Relaxed point defects in FeMnRh2Ni4 (I4/mmm)

Each is one defect in a periodic cell, named by the atoms that it adds and removes. Nearby atoms may have rearranged, and its site needn't be the most stable one. Unless it was free, the lattice is the bulk crystal's, which may come from another functional.

One Fe vacancy (Fe7Mn8Ni32Rh16, net moment 84.7 μB), relaxed in r2SCAN:
63
Lattice="-10.2147 0 0 0 -10.2147 0 5.1073 5.1073 7.3687" pbc="T T T"
Rh 0 -7.853 0
Mn -7.668 -7.668 0
Rh -5.107 -7.658 0
Mn -2.546 -7.668 0
Rh -7.658 -5.107 0
Fe -5.107 -5.107 0
Rh -2.557 -5.107 0
Fe 0 -5.107 0
Rh -5.107 -2.557 0
Mn -7.668 -2.546 0
Mn -2.546 -2.546 0
Rh 0 -2.362 0
Rh -7.853 0 0
Fe -5.107 0 0
Rh -2.362 0 0
Ni -6.396 -8.956 1.812
Ni -3.818 -8.956 1.812
Ni -8.956 -6.396 1.812
Ni -6.391 -6.391 1.835
Ni -3.823 -6.391 1.835
Ni -1.258 -6.396 1.812
Ni -8.956 -3.818 1.812
Ni -6.391 -3.823 1.835
Ni -3.823 -3.823 1.835
Ni -1.258 -3.818 1.812
Ni -6.396 -1.258 1.812
Ni -3.818 -1.258 1.812
Ni -1.279 -1.279 1.904
Ni 1.279 -1.279 1.904
Ni -1.279 1.279 1.904
Ni 1.279 1.279 1.904
Rh 0 -7.637 3.714
Mn -5.107 -5.107 3.653
Rh -2.53 -5.107 3.655
Mn 0 -5.107 3.684
Rh 2.53 -5.107 3.655
Fe -2.554 -2.554 3.684
Rh 0 -2.578 3.714
Fe 2.554 -2.554 3.684
Rh -5.107 -2.53 3.655
Rh -7.637 0 3.714
Mn -5.107 0 3.684
Rh -2.578 0 3.714
Mn 0 0 3.716
Rh -5.107 2.53 3.655
Fe -2.554 2.554 3.684
Fe 2.554 2.554 3.684
Ni -6.386 -6.386 5.465
Ni -3.828 -6.386 5.465
Ni -6.386 -3.828 5.465
Ni -3.828 -3.828 5.465
Ni -1.284 -1.284 5.534
Ni 1.284 -1.284 5.534
Ni -1.284 1.284 5.534
Ni 1.284 1.284 5.534
Ni -1.289 -3.849 5.557
Ni 1.289 -3.849 5.557
Ni -3.849 -1.289 5.557
Ni 3.849 -1.289 5.557
Ni -3.849 1.289 5.557
Ni 3.849 1.289 5.557
Ni -1.289 3.849 5.557
Ni 1.289 3.849 5.557
